Relaxed structures from a DFT study of C on Ga's site at the Ga core of the 30° Shockley partial in GaAs (F-43m)

They can include metastable forms and reference structures, such as a clean host or a free molecule. Learned potentials proposed many of the starting structures, and made any amorphous part.

The defect in the dipole's cell (As288CGa287, net moment 1 μB), relaxed in r2SCAN:
576
Lattice="21.4436 -19.6645 0.9696 20.3312 19.6645 -0.8532 0 0 16.0337" pbc="T T T"
As 12.489 9.418 -0.354
Ga 28.727 10.201 -0.298
As 17.193 6.14 -0.178
Ga 26.456 6.927 -0.204
As 19.485 9.399 -0.163
As 26.425 9.379 -0.212
Ga 14.817 10.249 -0.243
Ga 21.803 10.206 -0.158
As 14.831 12.721 -0.231
Ga 24.112 13.472 -0.155
As 21.912 2.848 -0.059
Ga 17.261 3.687 -0.109
Ga 24.219 3.661 -0.086
As 24.15 6.115 -0.147
Ga 19.516 6.944 -0.145
As 21.801 12.661 -0.127
Ga 17.171 13.507 -0.144
As 24.133 15.927 -0.082
As 17.227 15.965 -0.069
Ga 19.564 16.785 -0.035
As 12.97 -0.458 0.144
As 19.72 -0.417 0.078
Ga 15.215 0.415 0.06
Ga 22.025 0.396 0.066
Ga 19.859 -2.869 0.187
Ga 12.985 -2.921 0.287
Ga 26.831 -2.881 0.261
As 29.287 -6.936 0.415
As 31.619 -3.579 0.414
Ga 10.727 -6.314 0.462
Ga 31.61 -6.053 0.512
As 10.755 -3.903 0.472
As 8.393 -7.026 0.588
Ga 6.098 -2.909 0.715
Ga 33.971 -2.798 0.851
As 6.138 -0.433 0.856
Ga 3.9 0.44 0.961
As 41.178 -0.414 1.071
Ga 38.873 0.42 1.117
As 4.222 2.882 1.198
As 34.136 -0.359 1.264
Ga 6.583 3.686 1.266
As 6.637 6.144 1.37
Ga 34.477 3.755 1.491
As 34.521 6.191 1.521
Ga 8.981 6.933 1.561
Ga 29.933 6.91 1.613
Ga 11.323 10.262 1.626
As 11.429 2.81 1.686
As 32.196 2.943 1.651
As 13.688 6.138 1.727
As 29.904 9.37 1.659
As 9.583 -0.627 1.763
Ga 13.744 3.68 1.804
Ga 27.693 3.654 1.845
As 27.628 6.109 1.782
Ga 16.013 6.962 1.806
As 15.99 9.424 1.778
As 22.959 9.385 1.842
Ga 18.319 10.225 1.835
Ga 25.27 10.193 1.8
As 25.26 12.646 1.83
As 25.386 2.844 1.922
As 18.433 2.86 1.921
Ga 20.747 3.67 1.933
As 20.679 6.123 1.869
Ga 22.994 6.931 1.858
As 18.327 12.683 1.864
Ga 20.65 13.492 1.885
Ga 23.016 16.774 1.948
As 29.999 -0.422 2.007
As 20.697 15.949 1.962
As 16.279 -0.415 2.122
As 23.201 -0.426 2.081
Ga 11.765 0.395 2.076
Ga 18.579 0.41 2.085
Ga 25.497 0.392 2.061
As 18.726 -16.786 2.19
Ga 21.042 -15.958 2.162
As 21.104 -13.503 2.242
As 21.032 -3.688 2.202
Ga 16.405 -2.87 2.221
Ga 23.344 -2.877 2.211
Ga 16.495 -12.67 2.3
Ga 23.425 -12.686 2.258
As 16.497 -10.222 2.326
As 23.446 -10.23 2.289
Ga 18.806 -9.406 2.286
Ga 25.771 -9.417 2.337
As 18.781 -6.955 2.274
As 25.759 -6.962 2.316
Ga 14.151 -6.167 2.346
Ga 21.093 -6.14 2.262
As 14.113 -3.711 2.305
As 28.041 -3.687 2.305
Ga 11.873 -9.462 2.447
Ga 28.084 -6.138 2.392
Ga 9.554 -3.017 2.403
Ga 30.363 -2.823 2.353
Ga 32.143 0.615 2.389
As 30.447 -10.256 2.491
As 11.858 -7.016 2.484
As 32.784 -6.928 2.546
Ga 7.234 -6.215 2.607
As 7.25 -3.768 2.663
Ga 7.493 0.409 2.743
Ga 35.123 -6.136 2.753
As 35.176 -3.679 2.831
Ga 37.531 -2.882 2.925
As 2.813 -0.425 2.961
Ga 0.523 0.421 3.013
As 37.775 -0.429 3.127
Ga 35.495 0.376 3.222
As 7.799 2.824 3.257
As 35.617 2.862 3.436
Ga 33.377 6.988 3.545
Ga 10.171 3.588 3.611
As 10.163 6.074 3.599
Ga 31.074 3.827 3.659
As 31.055 6.24 3.655
Ga 12.491 6.938 3.706
As 12.49 9.413 3.657
Ga 28.748 10.184 3.691
As 17.185 6.137 3.829
Ga 26.475 6.931 3.797
As 19.484 9.4 3.842
As 26.435 9.384 3.79
Ga 14.821 10.232 3.778
Ga 21.804 10.21 3.849
As 14.837 12.696 3.803
Ga 24.125 13.483 3.85
As 28.838 2.845 3.852
As 14.927 2.858 3.852
As 21.923 2.852 3.949
Ga 17.253 3.68 3.903
Ga 24.229 3.663 3.921
As 24.165 6.117 3.859
Ga 19.511 6.944 3.863
As 21.809 12.668 3.877
Ga 17.17 13.496 3.876
As 24.174 15.943 3.921
Ga 28.915 0.366 4.044
As 17.224 15.952 3.963
Ga 19.554 16.777 3.985
As 19.768 -0.415 4.086
As 26.627 -0.428 4.103
Ga 15.057 0.412 4.094
Ga 22.066 0.401 4.08
As 22.182 -16.783 4.159
Ga 17.577 -15.957 4.212
Ga 24.513 -15.954 4.177
As 17.573 -3.689 4.223
As 24.526 -3.694 4.237
Ga 19.875 -2.867 4.198
As 12.732 -0.437 4.199
As 17.64 -13.501 4.285
As 24.584 -13.499 4.265
Ga 19.95 -12.681 4.255
Ga 26.916 -12.685 4.333
As 19.963 -10.225 4.287
Ga 15.346 -9.413 4.343
Ga 22.28 -9.41 4.29
As 15.324 -6.965 4.336
As 22.261 -6.956 4.276
Ga 17.627 -6.141 4.28
Ga 24.582 -6.146 4.304
Ga 12.937 -2.888 4.297
Ga 26.846 -2.873 4.276
As 13.047 -10.243 4.426
As 26.949 -10.224 4.356
As 29.294 -6.934 4.421
As 31.651 -3.583 4.426
Ga 29.282 -9.405 4.468
Ga 10.669 -6.155 4.476
Ga 31.624 -6.063 4.516
As 10.635 -3.672 4.494
As 8.389 -7.024 4.587
Ga 6.165 -2.911 4.715
Ga 34.031 -2.841 4.849
As 6.409 -0.445 4.811
Ga 4.081 0.413 4.926
Ga 32.251 0.627 4.871
As 41.145 -0.422 5.117
Ga 38.859 0.421 5.184
As 4.252 2.87 5.192
As 34.387 -0.427 5.263
Ga 6.599 3.676 5.257
As 6.648 6.138 5.366
Ga 34.513 3.759 5.459
As 34.538 6.197 5.526
As 32.236 2.966 5.603
Ga 8.987 6.933 5.562
Ga 11.324 10.264 5.635
As 11.386 2.786 5.717
As 13.675 6.12 5.741
Ga 29.908 6.988 5.693
As 29.894 9.425 5.701
Ga 13.723 3.655 5.822
Ga 27.677 3.671 5.841
As 27.622 6.127 5.802
Ga 16.006 6.947 5.82
As 15.99 9.408 5.795
As 22.96 9.385 5.848
Ga 18.32 10.214 5.845
Ga 25.272 10.188 5.807
As 25.256 12.639 5.841
As 25.383 2.848 5.939
As 18.44 2.864 5.925
Ga 20.754 3.673 5.939
As 20.683 6.126 5.873
Ga 22.998 6.931 5.861
As 18.334 12.67 5.875
Ga 20.657 13.487 5.892
Ga 23.027 16.777 5.944
As 30.26 -0.347 6.019
As 20.709 15.944 5.966
As 16.303 -0.417 6.07
As 23.218 -0.419 6.112
Ga 18.595 0.413 6.059
Ga 25.521 0.397 6.108
As 18.719 -16.781 6.199
Ga 21.035 -15.952 6.173
As 21.04 -3.682 6.216
Ga 16.408 -2.87 6.214
Ga 23.354 -2.871 6.224
As 21.104 -13.497 6.251
Ga 16.507 -12.661 6.305
Ga 23.424 -12.674 6.267
As 16.504 -10.213 6.339
As 23.45 -10.219 6.297
Ga 18.812 -9.4 6.298
Ga 25.777 -9.404 6.347
As 18.786 -6.948 6.288
As 25.774 -6.946 6.323
Ga 14.158 -6.161 6.341
Ga 21.099 -6.135 6.275
As 14.116 -3.709 6.284
As 28.075 -3.658 6.311
Ga 11.624 0.383 6.272
Ga 11.876 -9.446 6.429
As 11.863 -7.006 6.429
Ga 28.103 -6.118 6.397
Ga 30.401 -2.782 6.35
As 30.449 -10.255 6.498
As 32.783 -6.924 6.561
Ga 7.231 -6.235 6.62
Ga 9.52 -3.016 6.619
As 7.224 -3.79 6.705
Ga 35.122 -6.136 6.778
As 35.168 -3.676 6.875
Ga 37.519 -2.871 6.949
As 2.87 -0.42 6.905
Ga 7.346 0.43 6.943
Ga 0.583 0.423 6.977
As 9.513 -0.621 7.249
As 37.704 -0.41 7.188
Ga 35.412 0.465 7.318
As 7.758 2.85 7.286
As 35.611 2.918 7.453
Ga 33.376 6.999 7.547
Ga 10.148 3.605 7.633
Ga 31.089 3.716 7.633
As 10.154 6.085 7.61
As 31.081 6.169 7.662
Ga 12.487 6.942 7.715
As 12.489 9.417 7.666
Ga 28.726 10.204 7.722
As 17.194 6.141 7.839
Ga 26.462 6.927 7.815
As 26.427 9.379 7.805
Ga 14.822 10.233 7.79
As 14.841 12.698 7.82
As 14.948 2.857 7.859
As 28.825 2.88 7.861
Ga 17.261 3.689 7.907
Ga 24.225 3.665 7.937
As 24.154 6.118 7.871
Ga 19.516 6.946 7.87
As 19.486 9.399 7.854
Ga 21.805 10.206 7.857
As 21.802 12.662 7.889
Ga 17.178 13.493 7.882
Ga 24.114 13.472 7.86
As 24.133 15.927 7.934
Ga 29.092 0.446 8.039
As 21.918 2.852 7.96
As 17.24 15.949 7.964
Ga 19.575 16.778 7.991
As 19.734 -0.41 8.099
As 26.768 -0.403 8.102
Ga 15.212 0.417 8.077
Ga 22.043 0.399 8.093
As 22.204 -16.782 8.153
Ga 24.53 -15.954 8.172
Ga 17.591 -15.949 8.225
As 17.56 -3.681 8.232
As 24.548 -3.677 8.244
Ga 19.866 -2.862 8.205
As 12.967 -0.457 8.16
As 17.647 -13.493 8.294
As 24.592 -13.498 8.264
Ga 19.957 -12.674 8.265
Ga 26.925 -12.691 8.334
As 19.972 -10.219 8.296
Ga 22.288 -9.402 8.3
As 15.311 -6.956 8.347
As 22.274 -6.947 8.284
Ga 17.618 -6.134 8.289
Ga 24.596 -6.131 8.312
Ga 12.984 -2.919 8.303
Ga 26.872 -2.854 8.283
As 13.029 -10.218 8.434
As 26.952 -10.227 8.362
Ga 15.338 -9.407 8.351
As 29.292 -6.929 8.431
As 31.635 -3.569 8.443
Ga 29.284 -9.403 8.475
Ga 10.727 -6.311 8.479
Ga 31.618 -6.053 8.528
As 10.754 -3.901 8.489
As 8.393 -7.024 8.605
Ga 6.099 -2.912 8.729
Ga 33.994 -2.794 8.873
As 6.137 -0.435 8.872
Ga 3.9 0.44 8.977
As 41.232 -0.424 9.103
Ga 38.948 0.417 9.152
As 4.222 2.883 9.214
As 34.181 -0.345 9.293
Ga 6.583 3.687 9.282
As 6.638 6.145 9.387
Ga 34.516 3.777 9.493
As 34.542 6.211 9.53
As 32.219 3.018 9.647
Ga 8.982 6.935 9.578
Ga 11.324 10.268 9.644
As 11.427 2.81 9.703
As 13.688 6.137 9.744
Ga 29.918 6.966 9.683
As 29.897 9.411 9.705
As 9.58 -0.626 9.777
Ga 13.742 3.679 9.821
As 27.626 6.125 9.813
Ga 16.015 6.956 9.828
As 15.995 9.415 9.806
Ga 25.271 10.195 9.818
As 25.261 12.647 9.846
As 25.39 2.849 9.946
As 18.432 2.861 9.936
Ga 20.747 3.672 9.948
Ga 27.687 3.669 9.89
As 20.679 6.125 9.884
Ga 22.993 6.934 9.875
As 22.96 9.387 9.859
Ga 18.323 10.22 9.856
As 18.333 12.676 9.889
Ga 20.656 13.488 9.906
As 20.704 15.944 9.988
Ga 23.022 16.772 9.969
As 16.276 -0.413 10.136
As 23.25 -0.414 10.096
Ga 11.762 0.396 10.093
Ga 18.575 0.412 10.097
Ga 25.567 0.398 10.088
As 18.759 -16.784 10.192
Ga 21.064 -15.952 10.172
As 21.045 -3.678 10.216
Ga 16.406 -2.866 10.237
Ga 23.36 -2.865 10.226
As 30.157 -0.355 10.157
As 21.115 -13.496 10.258
Ga 16.513 -12.655 10.312
Ga 23.434 -12.678 10.273
As 16.507 -10.208 10.342
As 23.454 -10.221 10.306
Ga 18.816 -9.396 10.302
As 18.79 -6.945 10.29
As 25.772 -6.946 10.333
Ga 21.103 -6.131 10.278
As 14.113 -3.705 10.323
As 28.063 -3.657 10.328
Ga 25.778 -9.404 10.354
Ga 14.153 -6.159 10.364
Ga 28.098 -6.116 10.408
Ga 9.554 -3.015 10.42
Ga 30.39 -2.796 10.388
As 30.447 -10.252 10.509
Ga 11.875 -9.446 10.472
As 11.859 -7.003 10.505
Ga 32.292 0.75 10.523
As 32.781 -6.917 10.57
Ga 7.234 -6.214 10.626
As 7.25 -3.767 10.681
Ga 35.115 -6.115 10.784
Ga 7.492 0.41 10.759
As 35.154 -3.643 10.88
Ga 37.531 -2.892 10.949
As 2.829 -0.426 10.988
Ga 0.545 0.423 11.046
As 37.829 -0.445 11.152
Ga 35.579 0.398 11.204
As 7.797 2.825 11.275
As 35.692 2.877 11.411
Ga 10.17 3.589 11.628
As 10.163 6.075 11.615
Ga 33.385 6.989 11.554
Ga 31.08 3.812 11.65
As 31.069 6.226 11.695
Ga 12.491 6.939 11.722
As 12.49 9.416 11.674
Ga 28.74 10.201 11.73
As 17.187 6.133 11.849
Ga 26.465 6.94 11.82
As 26.431 9.391 11.812
Ga 14.818 10.238 11.796
As 14.835 12.706 11.821
As 28.845 2.847 11.885
As 14.926 2.857 11.869
Ga 17.252 3.677 11.92
Ga 24.223 3.665 11.941
As 24.159 6.12 11.877
Ga 19.511 6.942 11.881
As 19.486 9.398 11.862
Ga 21.806 10.209 11.867
As 21.813 12.667 11.897
Ga 17.172 13.497 11.896
Ga 24.128 13.483 11.869
As 24.178 15.943 11.941
As 21.918 2.853 11.962
As 17.223 15.953 11.986
Ga 19.554 16.777 12.005
As 19.766 -0.415 12.091
As 26.699 -0.407 12.137
Ga 15.055 0.412 12.11
Ga 22.063 0.401 12.076
As 22.188 -16.781 12.179
Ga 24.517 -15.952 12.195
Ga 17.634 -15.94 12.209
As 17.574 -3.689 12.237
Ga 19.876 -2.867 12.209
As 12.73 -0.437 12.216
Ga 29.023 0.372 12.212
As 17.658 -13.489 12.296
As 24.586 -13.497 12.282
Ga 19.964 -12.67 12.271
Ga 26.917 -12.683 12.35
As 19.97 -10.217 12.303
Ga 22.286 -9.402 12.307
As 22.267 -6.949 12.292
Ga 17.628 -6.14 12.295
Ga 24.588 -6.136 12.322
As 24.535 -3.684 12.252
Ga 12.937 -2.887 12.316
Ga 26.854 -2.855 12.304
As 13.048 -10.243 12.443
As 26.948 -10.222 12.373
Ga 15.348 -9.413 12.358
As 15.324 -6.965 12.353
As 29.286 -6.93 12.44
Ga 29.28 -9.402 12.485
Ga 10.668 -6.15 12.498
Ga 31.611 -6.057 12.54
As 10.634 -3.669 12.513
As 31.581 -3.575 12.474
C 32.749 0.979 12.504
As 8.385 -7.011 12.615
Ga 6.168 -2.909 12.734
Ga 33.901 -2.732 12.83
As 6.415 -0.444 12.831
Ga 4.088 0.414 12.95
As 41.146 -0.422 13.142
As 34.162 -0.19 13.153
Ga 38.862 0.429 13.214
As 4.251 2.872 13.214
Ga 6.599 3.677 13.276
As 32.359 2.698 13.405
Ga 34.57 3.733 13.424
As 6.648 6.139 13.383
As 34.531 6.171 13.53
Ga 8.987 6.936 13.579
Ga 11.325 10.27 13.65
As 11.386 2.787 13.734
Ga 29.912 6.965 13.722
As 29.895 9.409 13.724
Ga 13.723 3.655 13.838
As 13.675 6.12 13.757
As 27.616 6.13 13.819
Ga 16.006 6.947 13.836
As 15.991 9.408 13.808
Ga 25.268 10.19 13.828
As 18.437 2.86 13.942
Ga 27.672 3.676 13.863
As 20.68 6.124 13.891
Ga 22.994 6.931 13.88
As 22.958 9.384 13.867
Ga 18.321 10.214 13.862
As 25.255 12.641 13.861
As 18.335 12.671 13.892
Ga 20.657 13.487 13.909
As 25.375 2.846 13.951
Ga 20.75 3.67 13.955
As 20.71 15.944 13.984
Ga 23.029 16.778 13.962
As 16.301 -0.42 14.083
As 23.187 -0.426 14.109
As 30.42 -0.255 14.147
Ga 18.593 0.41 14.069
Ga 25.481 0.388 14.093
As 18.725 -16.775 14.22
Ga 21.041 -15.951 14.195
As 21.032 -3.689 14.23
Ga 16.407 -2.873 14.23
Ga 23.345 -2.877 14.235
As 21.106 -13.496 14.27
Ga 16.505 -12.678 14.316
Ga 23.425 -12.675 14.285
As 23.449 -10.22 14.315
Ga 18.807 -9.408 14.313
As 18.78 -6.955 14.304
As 25.769 -6.949 14.342
Ga 21.093 -6.141 14.29
As 14.115 -3.713 14.301
As 28.061 -3.66 14.335
Ga 11.625 0.384 14.291
As 16.498 -10.227 14.353
Ga 11.874 -9.455 14.448
Ga 25.774 -9.405 14.365
As 11.862 -7.013 14.447
Ga 14.156 -6.166 14.359
Ga 28.095 -6.115 14.419
Ga 30.348 -2.68 14.397
As 30.449 -10.252 14.514
As 32.776 -6.917 14.576
Ga 7.228 -6.227 14.644
Ga 9.521 -3.014 14.638
As 7.224 -3.784 14.727
Ga 35.1 -6.078 14.763
As 35.124 -3.59 14.839
As 2.867 -0.419 14.926
Ga 37.493 -2.848 14.951
Ga 0.578 0.422 15.001
Ga 7.35 0.432 14.962
As 37.598 -0.384 15.162
As 9.516 -0.62 15.271
Ga 35.284 0.52 15.302
As 7.76 2.852 15.304
As 35.597 2.946 15.477
Ga 31.11 3.489 15.599
As 31.1 6.015 15.621
As 10.155 6.087 15.626
Ga 33.359 6.952 15.556
Ga 10.149 3.607 15.65
Ga 12.488 6.943 15.73
Ga 28.929 0.328 15.942
As 28.792 2.799 15.852
As 14.948 2.855 15.876
As 26.631 -0.442 16.106
As 22.197 -16.783 16.18
Ga 24.525 -15.955 16.194
Ga 17.589 -15.946 16.247
As 17.554 -3.69 16.248
As 17.638 -13.494 16.314
As 24.589 -13.5 16.282
Ga 19.95 -12.679 16.283
As 19.964 -10.226 16.314
Ga 22.28 -9.412 16.316
As 22.26 -6.96 16.301
Ga 24.579 -6.15 16.329
Ga 17.611 -6.145 16.306
As 24.516 -3.701 16.262
Ga 26.923 -12.694 16.352
As 13.02 -10.255 16.446
As 26.949 -10.231 16.379
Ga 15.328 -9.428 16.366
As 15.304 -6.973 16.363
Ga 29.281 -9.407 16.492
